Relaxed structures: amorphous Hf66Y34 oxide

A learned potential made each cell by melting and quenching, and DFT then relaxed it at 0 K.

A cell of the glass, with its volume free (Hf23O64Y12), relaxed in r2SCAN+rVV10:
99
Lattice="10.8988 0 0 0 10.8988 0 0 0 10.8988" pbc="T T T"
O 4.747 3.732 0.091
O 8.596 4.792 0.167
O 0.335 6.073 0.699
O 6.141 8.281 0.685
O 2.236 0.675 0.821
Hf 7.43 6.611 0.842
O 2.648 8.29 0.969
O 0.186 9.49 0.967
O 9.066 0.746 1.228
O 0.718 2.875 1.246
Hf 7.07 0.304 1.344
O 2.711 4.926 1.264
O 6.622 4.55 1.713
Hf 4.546 4.473 1.979
Hf 0.876 4.706 2.076
O 5.19 10.543 2.12
Hf 4.689 8.496 2.185
O 4.616 6.492 2.329
O 3.857 2.448 2.378
Hf 1.149 8.196 2.501
O 7.977 9.703 2.463
Hf 1.786 1.431 2.606
Hf 9.999 10.392 2.614
O 6.694 1.752 2.696
O 7.839 6.643 2.861
O 10.092 8.312 3.227
O 10.783 1.266 3.29
O 1.449 6.333 3.256
O 1.104 10.058 3.288
Y 7.985 4.452 3.497
O 10.164 4.6 3.482
O 3.058 8.494 3.494
Hf 5.013 1.137 3.575
O 1.65 3.304 3.651
O 5.804 8.367 3.832
O 3.064 0.495 3.924
Hf 7.939 8.328 3.943
O 4.658 4.551 4.164
O 8.46 2.556 4.537
Y 3.965 6.691 4.687
O 9.101 10.235 4.746
Y 10.737 2.722 4.941
O 6.26 0.117 5.009
Y 0.178 6.109 5.047
Hf 3.063 3.586 5.054
Hf 2.412 9.752 5.109
O 4.636 2.199 5.336
O 1.072 8.101 5.461
Hf 8.104 0.998 5.565
O 9.228 7.328 5.564
O 7.71 4.934 5.743
O 2.322 5.356 5.685
O 7.159 8.49 5.918
O 3.88 8.43 5.959
Hf 10.291 9.127 6.003
O 0.825 10.566 6.049
Hf 5.478 9.579 6.196
O 1.786 2.372 6.274
Y 5.883 3.808 6.376
O 10.688 4.407 6.397
O 3.679 10.793 6.454
O 9.759 1.613 6.646
O 5.463 6.089 6.587
Hf 7.577 6.717 6.851
O 7.192 1.974 7.074
O 3.779 3.721 7.05
Hf 3.563 1.679 7.317
Y 8.934 3.688 7.616
Y 1.612 4.473 7.841
O 9.63 9.507 7.769
Y 0.504 0.687 7.949
O 6.041 10.247 7.993
O 8.863 5.908 8.174
O 6.519 7.608 8.417
O 6.409 4.398 8.457
Hf 5.055 6.02 8.646
O 5.032 1.807 8.666
O 2.326 1.682 8.905
O 0.842 6.335 8.935
Hf 6.851 1.06 8.965
O 3.31 5.166 9.082
O 10.593 3.893 9.191
O 1.049 9.743 9.202
O 8.077 2.651 9.487
O 4.112 7.671 9.526
O 10.022 0.791 9.551
Hf 5.663 8.982 9.67
Hf 10.029 5.869 9.859
Y 9.68 9.592 9.992
O 4.16 10.328 10.22
O 7.344 10.321 10.231
O 6.104 5.884 10.443
Hf 6.709 3.873 10.501
Y 2.408 6.434 10.515
O 8.891 7.469 10.644
Y 3.924 1.778 10.665
Hf 2.223 9.89 10.703
Y 9.922 2.44 10.831
O 6.271 1.683 10.885

A cell of the glass, with its volume free (Hf23O64Y12), relaxed in r2SCAN+rVV10:
99
Lattice="10.954 0 0 0 10.954 0 0 0 10.954" pbc="T T T"
O 0.878 5.803 0.241
O 7.108 6.413 0.239
Y 5.25 7.435 0.718
Y 8.818 10.924 0.731
Hf 5.498 2.257 0.764
Y 2.585 10.104 0.775
O 1.15 3.375 0.928
O 9.042 4.633 0.863
Hf 2.804 5.073 1.016
O 4.786 9.59 0.954
O 7.408 9.152 1.151
O 3.692 3.048 1.311
O 9.705 1.997 1.519
O 4.732 5.444 1.507
O 2.066 1.02 1.846
Y 8.367 7.222 1.943
O 10.626 7.673 1.865
O 6.697 3.401 1.988
O 5.179 0.938 2.268
Hf 6.17 10.145 2.409
Hf 0.549 2.123 2.541
O 2.4 8.888 2.512
Hf 8.635 3.461 2.621
O 6.107 7.194 2.817
O 7.785 0.324 2.85
O 2.21 5.8 2.933
Hf 5.973 5.048 2.993
O 8.019 5.373 3.189
Hf 1.283 7.586 3.309
O 10.501 3.888 3.354
Y 3.777 1.923 3.599
O 4.557 3.896 3.767
O 8.258 8.482 3.75
O 10.71 0.85 3.958
O 1.707 2.678 4.167
O 5.621 9.511 4.229
O 8.059 2.925 4.505
Hf 6.578 7.686 4.743
O 10.803 6.638 4.838
O 0.599 8.976 4.879
Y 7.689 0.81 4.984
Y 3.504 5.312 4.99
O 5.863 5.738 5.086
O 2.774 7.505 5.071
O 5.524 1.406 5.216
Hf 10.855 4.577 5.204
Hf 9.607 8.561 5.216
O 2.865 0.59 5.416
Hf 0.946 1.189 5.447
Y 3.841 9.51 5.687
O 8.128 7.186 5.952
O 8.832 10.169 6.049
O 1.557 5.307 6.111
Y 7.34 3.942 6.294
O 0.223 2.858 6.373
O 3.719 3.611 6.381
O 5.494 8.2 6.421
O 9.39 4.892 6.549
Hf 1.252 7.42 6.475
Hf 4.507 1.836 6.892
O 8.568 2.117 7.161
O 10.303 8.063 7.224
O 0.454 0.445 7.389
O 2.302 8.964 7.366
O 4.277 10.846 7.568
O 6.106 2.652 7.708
Hf 9.017 6.557 7.737
O 4.014 6.235 7.917
Hf 5.887 7.04 7.949
Y 2.473 4.418 8.042
Hf 10.356 2.128 8.154
O 7.212 5.407 8.187
O 2.835 1.972 8.308
Y 8.96 9.843 8.305
O 1.42 6.6 8.367
O 7.744 7.961 8.419
Hf 2.289 10.927 8.384
O 7.039 10.936 8.382
Hf 7.49 1.84 9.028
O 0.702 3.329 9.177
Hf 2.946 7.709 9.206
O 9.354 0.818 9.43
O 9.058 3.395 9.419
O 5.168 8.048 9.457
O 9.671 6.045 9.647
O 3.322 9.711 9.636
Y 5.417 10.311 9.72
O 1.46 0.583 10.124
O 3.069 4.178 10.096
O 6.474 3.342 10.219
Hf 7.734 4.861 10.208
O 1.391 8.587 10.37
O 9.58 9.13 10.425
O 4.243 1.178 10.479
Hf 2.517 2.274 10.594
Hf 10.7 4.274 10.704
Hf 10.807 7.579 10.779
O 6.93 0.861 10.902
O 3.273 6.82 10.951

A cell of the glass, with its volume free (Hf23O64Y12), relaxed in r2SCAN+rVV10:
99
Lattice="10.8814 0 0 0 10.8814 0 0 0 10.8814" pbc="T T T"
O 7.931 0.231 0.133
O 10.194 4.302 0.097
O 10.315 9.145 0.178
O 3.529 5.373 0.314
O 6.08 5.337 0.537
Y 3.161 0.788 0.553
Y 9.399 2.347 0.859
Hf 4.717 3.803 0.94
Y 1.436 4.548 0.964
O 3.033 2.803 1.222
O 5.911 2.011 1.302
Y 8.949 5.899 1.581
O 4.242 7.87 1.592
Y 6.237 9.619 1.626
O 0.499 2.584 1.786
O 1.582 10.582 1.906
O 4.31 10.513 2.069
Hf 10.473 9.33 2.209
O 9.818 0.411 2.308
O 8.566 3.805 2.401
O 0.097 5.65 2.422
O 1.162 8.1 2.508
O 8.699 8.387 2.56
Hf 2.956 9.172 2.764
O 5.1 3.903 2.933
O 2.731 5.122 2.955
Hf 0.765 1.23 3.093
Y 4.841 6.282 3.106
O 7.212 0.335 3.223
O 7.074 5.983 3.208
Hf 6.007 1.957 3.354
O 5.864 8.348 3.711
Hf 1.348 6.4 3.766
O 4.246 1.781 4.131
Hf 8.124 4.47 4.147
O 3.182 7.554 4.062
Hf 8.91 0.182 4.347
O 1.822 2.367 4.347
Hf 7.692 7.717 4.312
O 10.669 9.946 4.274
Hf 3.426 3.711 4.352
O 9.183 6.329 4.41
O 10.253 1.791 4.51
O 2.804 10.193 4.509
O 7.002 2.986 4.807
O 4.66 5.162 5.107
O 1.657 4.778 5.326
O 8.074 9.399 5.403
O 0.714 7.206 5.541
O 9.509 4.052 5.64
Y 4.524 8.802 5.563
O 5.416 10.878 5.706
Hf 0.417 2.952 5.835
Hf 3.493 0.864 5.884
O 8.367 0.966 6.075
O 7.018 6.749 6.156
O 3.479 2.908 6.285
Y 0.985 9.442 6.312
Y 9.675 6.19 6.529
O 1.441 1.039 6.563
O 3.909 7.139 6.723
Hf 5.33 5.736 6.91
O 3.087 9.849 6.944
Hf 7.029 10.583 6.925
Hf 2.084 6.15 6.989
Y 8.16 2.853 7.185
O 10.448 2.426 7.59
O 6.065 3.956 7.696
O 0.421 5.173 7.722
O 5.714 9.146 7.748
O 1.49 7.843 7.803
O 4.169 1.045 7.891
O 3.49 4.992 7.923
O 6.935 1.255 8.241
O 8.517 4.856 8.178
Hf 3.961 3.06 8.26
O 0.072 10.178 8.333
O 9.61 7.348 8.412
O 8.19 9.778 8.424
Hf 0.95 1.225 8.588
Hf 4.083 9.969 8.722
O 5.796 6.327 8.916
Y 7.466 7.806 8.912
O 2.289 2.579 9.267
Hf 10.196 5.604 9.422
Hf 6.967 4.682 9.605
O 3.528 8.256 9.723
O 2.278 10.665 9.67
Y 1.259 8.463 9.766
Hf 9.469 10.409 9.784
O 5.212 3.121 9.934
O 10.429 1.238 10.082
Hf 6.508 1.403 10.207
O 7.849 2.978 10.196
O 5.017 0.025 10.331
O 8.344 6.129 10.379
O 0.802 6.436 10.456
Hf 4.727 6.98 10.692
O 6.399 8.239 10.823

A cell of the glass, with its volume free (Hf23O64Y12), relaxed in r2SCAN+rVV10:
99
Lattice="10.7516 0 0 0 10.7516 0 0 0 10.7516" pbc="T T T"
O 2.839 2.723 0.064
Hf 4.844 3.556 0.061
O 5.999 9.934 0.052
O 3.572 10.716 0.228
Y 3.978 8.563 0.442
O 6.157 6.624 0.597
O 5.976 2.019 0.782
Hf 9.931 2.063 0.799
Y 0.515 7.784 0.8
Y 7.499 8.736 0.86
O 9.61 9.733 0.908
O 8.899 6.759 0.976
O 0.753 5.489 1.144
O 8.726 3.964 1.205
O 8.335 1.524 1.94
Y 5.044 0.424 1.973
O 5.479 4.232 2.037
O 2.376 8.417 2.031
O 5.463 8.335 2.251
O 0.09 1.539 2.515
Hf 7.21 3.036 2.482
Hf 9.455 5.461 2.476
Hf 5.736 6.29 2.514
O 2.791 3.637 2.637
O 7.136 10.144 2.647
O 2.653 0.551 2.882
O 10.69 7.043 2.869
O 7.487 5.427 3.174
Y 1.875 5.741 3.179
Y 9.308 10.68 3.16
O 0.131 4.246 3.44
O 3.999 5.927 3.351
Hf 1.718 2.207 3.469
O 5.715 2.114 3.562
Hf 2.441 9.48 3.742
Hf 4.37 3.703 4.05
O 0.431 9.685 3.958
O 4.501 9.994 4.016
Hf 6.333 9.139 4.146
O 8.354 3.152 4.261
O 8.619 8.738 4.401
O 6.005 7.168 4.452
O 1.927 7.561 4.654
Hf 10.547 7.903 4.68
O 9.355 5.924 4.771
O 3.295 2.225 4.92
O 2.734 4.757 5.136
O 0.826 2.572 5.312
Hf 10.01 3.937 5.277
O 5.546 4.825 5.316
O 9.313 0.409 5.391
Hf 7.383 5.934 5.385
O 6.749 10.584 5.513
Y 4.001 6.579 5.632
Y 4.491 0.588 5.872
O 2.385 10.216 5.904
Y 7.633 1.906 5.955
O 5.546 2.393 6.384
O 0.364 5.021 6.548
O 7.492 7.653 6.533
O 4.682 8.699 6.457
Hf 8.522 9.569 6.505
Y 0.536 0.72 6.619
O 10.208 8.232 6.618
O 7.697 4.465 6.72
Hf 2.017 3.856 6.844
O 9.705 2.623 6.958
O 2.423 7.22 7.366
Hf 5.771 3.941 7.64
O 3.758 4.516 7.586
Hf 2.986 9.203 7.611
O 5.403 6.221 7.721
O 9.676 10.58 7.839
O 1.847 2.124 7.872
Hf 6.139 8.16 8.001
O 7.076 9.966 7.97
Y 0.098 6.695 8.11
O 4.082 0.119 8.162
O 7.302 2.41 8.208
O 1.492 10.234 8.591
Hf 9.076 3.179 8.711
O 1.628 5.068 8.742
Hf 3.477 6.261 8.864
O 9.189 5.223 8.966
O 4.347 8.199 9.036
O 4.749 2.51 9.094
Y 6.191 0.8 9.354
O 7.509 7.64 9.418
Hf 2.656 1.066 9.57
O 10.465 8.274 9.566
O 6.382 4.449 9.692
Hf 10.32 10.287 9.694
O 8.946 1.347 9.928
O 10.681 3.357 10.142
Hf 7.753 5.892 10.249
O 2.259 7.38 10.189
O 0.764 0.88 10.589
Hf 1.65 4.33 10.578
O 3.625 5.187 10.596

A cell of the glass, with its volume free (Hf23O64Y12), relaxed in r2SCAN+rVV10:
99
Lattice="10.8621 0 0 0 10.8621 0 0 0 10.8621" pbc="T T T"
O 0.969 2.273 0.275
O 7.034 6.856 0.398
O 7.036 9.65 0.49
O 2.403 10.722 0.462
O 10.205 8.524 0.604
Hf 5.149 2.965 0.785
O 4.104 4.791 0.785
Y 8.11 4.764 0.831
Hf 0.428 6.744 0.767
O 10.305 0.292 1.226
Y 2.03 4.151 1.181
Y 3.041 8.672 1.245
O 3.284 2.304 1.263
O 4.666 7.185 1.26
O 5.954 1.313 1.597
O 8.955 2.656 1.576
Y 8.029 0.541 1.773
O 0.022 4.858 1.783
O 2.045 6.656 1.926
Hf 6.3 8.248 1.873
Hf 1.419 0.715 2.033
O 6.043 4.125 2.243
O 4.898 9.649 2.237
Hf 10.232 9.16 2.501
O 1.382 9.561 2.693
Hf 4.465 5.704 2.834
O 8.191 8.686 2.753
O 8.537 5.001 2.952
O 10.366 7.19 2.979
O 0.906 2.409 3.054
Hf 10.094 3.583 3.101
O 3.057 0.603 3.305
O 2.824 4.505 3.27
O 6.437 6.84 3.281
Hf 5.163 0.572 3.386
O 9.788 10.74 3.679
O 7.226 0.809 3.798
Hf 8.405 6.777 3.853
O 3.579 7.277 4.033
Y 1.444 6.22 4.122
Y 6.641 3.677 4.324
O 4.883 2.266 4.413
Y 2.729 2.575 4.582
O 8.813 2.768 4.609
O 5.067 5.064 4.661
O 10.802 4.556 4.798
Y 2.785 9.529 4.761
O 4.973 10.147 4.945
Hf 8.849 0.717 5.121
O 1.09 8.139 5.266
O 7.737 5.443 5.375
O 9.179 7.592 5.595
O 2.131 0.476 5.735
O 2.478 5.532 6.044
Y 4.387 6.583 6.002
O 10.629 1.711 6.072
O 7.477 10.634 6.239
Hf 9.886 3.528 6.312
O 6.319 7.745 6.37
O 3.017 3.077 6.724
Hf 5.76 9.652 6.669
O 10.007 10.191 6.708
Hf 10.748 8.26 6.801
Hf 7.863 6.661 6.948
O 3.803 8.682 6.904
Hf 0.912 0.454 7.281
O 8.357 2.395 7.33
O 5.814 3.299 7.521
O 8.95 4.928 7.552
O 0.446 3.995 7.772
Hf 2.331 4.721 7.838
Hf 4.303 2.123 7.921
O 0.978 6.729 7.944
O 1.252 9.37 7.904
O 5.347 0.306 7.961
Y 8.482 0.326 8.163
O 9.342 7.44 8.249
O 2.572 0.888 8.408
Hf 7.42 3.839 8.525
O 6.759 5.831 8.49
O 3.668 6.287 8.462
Hf 2.68 8.137 8.656
O 7.075 9.426 8.728
O 10.517 1.01 8.918
Hf 10.409 5.533 8.923
O 3.281 3.383 9.271
O 9.178 3.718 9.863
O 4.3 8.995 9.85
Hf 5.715 10.409 9.925
O 4.763 1.439 10.059
O 8.047 1.013 10.226
O 1.101 5.266 10.204
Y 5.163 6.051 10.178
Y 8.423 8.149 10.206
Hf 2.634 1.507 10.272
O 6.426 3.955 10.346
O 1.813 7.87 10.45
Hf 9.886 1.914 10.593
O 9.501 6.206 10.612
